Relaxed structures from a DFT study of SOCl2 adsorbed on α-cristobalite SiO2(101) with 2.4 OSiMe3 and 2.4 OH per nm²

They can include metastable forms and reference structures, such as a clean host or a free molecule. Learned potentials proposed many of the starting structures, and made any amorphous part.

A slab (C12H48O64Si36), relaxed in r2SCAN+rVV10 with the first 40 atoms held:
160
Lattice="12.8567 0 0 -2.0524 12.6918 0 0 0 29" pbc="T T F"
H 7.08 2.814 5
H 3.353 5.987 5
H -0.375 9.16 5
H 8.755 12.333 5
H 1.73 0.184 5.474
H 10.859 3.357 5.474
H 7.132 6.53 5.474
H 3.405 9.703 5.474
O 5.86 1.102 6.332
O 2.133 4.275 6.332
O 11.262 7.448 6.332
O 7.535 10.621 6.332
Si 6.589 2.542 6.355
Si 2.862 5.715 6.355
Si -0.866 8.888 6.355
Si 8.264 12.061 6.355
Si 2.254 0.294 6.843
O 9.267 0.518 6.773
Si 11.383 3.467 6.843
O 5.539 3.691 6.773
Si 7.656 6.64 6.843
O 1.812 6.864 6.773
Si 3.929 9.813 6.843
O 10.941 10.037 6.773
O 0 2.816 6.898
O 9.129 5.989 6.898
O 5.402 9.162 6.898
O 1.675 12.335 6.898
Si 5.232 0.017 7.345
O 2.383 1.84 7.29
Si 1.505 3.19 7.345
O 11.512 5.013 7.29
Si 10.634 6.363 7.345
O 7.785 8.186 7.29
Si 6.907 9.536 7.345
O 4.058 11.358 7.29
O 7.806 2.577 7.414
O 4.078 5.75 7.414
O 0.351 8.923 7.414
O 9.48 12.096 7.414
Si 9.103 1.723 7.839
Si 1.649 8.068 7.835
Si 10.778 11.237 7.847
O 10.412 2.67 7.866
Si 5.376 4.889 7.854
O 6.681 5.844 7.865
O 2.956 9.017 7.866
O -0.773 12.19 7.866
O 5.274 0.655 8.828
O 1.535 3.804 8.846
O 10.683 6.981 8.836
O 6.92 10.148 8.851
O 8.885 1.139 9.323
O 5.184 4.294 9.344
O 1.426 7.469 9.31
O 10.581 10.641 9.334
O 9.577 5.058 10.234
O 2.157 11.412 10.218
Si 4.849 0.204 10.317
O 0.48 1.876 10.261
Si 1.11 3.362 10.341
Si 10.242 6.53 10.321
O 5.891 8.232 10.301
Si 6.525 9.716 10.359
O 11.09 0.592 10.669
O 3.64 6.923 10.653
O -0.08 10.113 10.727
Si 9.593 1.18 10.771
O 7.346 3.752 10.786
Si 5.836 4.323 10.827
Si 2.143 7.507 10.752
Si -1.592 10.668 10.798
O 3.737 1.218 10.9
O -0.002 4.373 10.941
O 9.135 7.558 10.885
O 5.425 10.721 10.993
O 6.135 0.253 11.285
Si 12.56 0.879 11.274
O 2.373 3.41 11.34
Si 8.846 4.077 11.3
O 11.514 6.575 11.31
Si 5.095 7.228 11.294
O 2.229 9.017 11.334
O 7.82 9.775 11.321
Si 1.419 10.412 11.258
O 9.663 2.683 11.373
O 5.901 5.835 11.406
O -1.544 12.177 11.391
O 1.272 6.585 11.736
O 8.738 0.246 11.759
O 4.947 3.4 11.808
Si -0.084 5.714 11.848
Si 9.042 8.855 11.846
O 10.405 9.724 11.78
Si 3.601 2.506 11.876
Si 5.319 12.083 11.866
O 12.502 1.485 12.778
O 8.886 4.716 12.791
O 4.994 7.831 12.796
O 1.453 11.022 12.76
H 12.123 2.361 12.904
H 8.534 5.603 12.919
H 4.613 8.707 12.91
H 1.002 11.856 12.923
O 8.794 8.341 13.349
O 3.332 1.991 13.366
H 7.474 2.158 13.42
O -0.26 5.34 13.4
O 5.096 11.763 13.426
H 0.207 8.475 13.641
H 5.787 1.877 13.847
H 11.378 8.068 13.961
C 6.809 1.811 14.215
H 9.288 11.307 14.168
H 1.001 3.524 14.342
H 2.437 6.679 14.284
C -0.469 8.022 14.371
H 6.339 9.98 14.396
H -0.565 12.391 14.435
H 9.729 0.478 14.503
Si 7.297 0.095 14.742
H 10.657 10.329 14.691
Si 0.048 6.273 14.754
Si 2.708 1.794 14.889
Si 8.586 9.018 14.859
C 9.615 10.572 14.908
H 6.914 2.515 15.044
H 6.24 8.343 15.047
C 2.27 0.002 15.14
C 1.154 2.788 15.13
C 1.873 6.287 15.134
C 6.771 9.295 15.126
H 1.049 11.993 15.064
H 0.279 2.137 15.151
C 9.063 0.185 15.319
H -0.434 8.648 15.268
H 2.274 5.304 15.379
H 7.373 11.939 15.734
H 3.118 12.017 15.75
H 10.855 5.423 15.818
H 4.28 3.401 15.913
H 9.579 11.055 15.888
H 8.715 6.814 15.97
H 2.065 6.947 15.985
H 9.145 0.95 16.097
H 4.873 1.756 16.135
C 3.976 2.372 16.123
H 1.205 3.32 16.081
C 11.9 5.512 16.12
H 10.25 7.673 16.129
C 9.169 7.795 16.131
H 6.589 9.701 16.125
C 4.162 12.05 16.062
H -0.211 12.582 16.14
H 4.478 11.024 16.266
H -0.597 4.511 16.357
H -0.919 6.109 17.035
H 4.22 12.611 16.997
H 3.54 2.353 17.125
H 8.871 8.133 17.127
